Relaxed surfaces of OLi4F2 (R-3m)

Miller indices refer to the conventional cell with roughly a = 3.2 Å, c = 21.9 Å. A slab's termination, or an adsorbate's site, needn't be the most stable one. Unless it was free, the lattice is the bulk crystal's, which may come from another functional.

A (0001) slab (4 F, 8 Li and 2 O atoms), relaxed in r2SCAN:
14
Lattice="3.2339 0 0 -1.617 2.8007 0 0 0 25.8486" pbc="T T F"
F 0 0 7.027
Li 0 1.867 7.201
Li 0 0 8.874
O 0 1.867 9.477
Li 1.617 0.934 10.077
F 1.617 0.934 11.935
Li 0 1.867 11.855
F 0 1.867 13.913
Li 1.617 0.934 13.993
Li 0 1.867 15.771
O 1.617 0.934 16.372
Li 0 0 16.974
Li 1.617 0.934 18.648
F 0 0 18.821
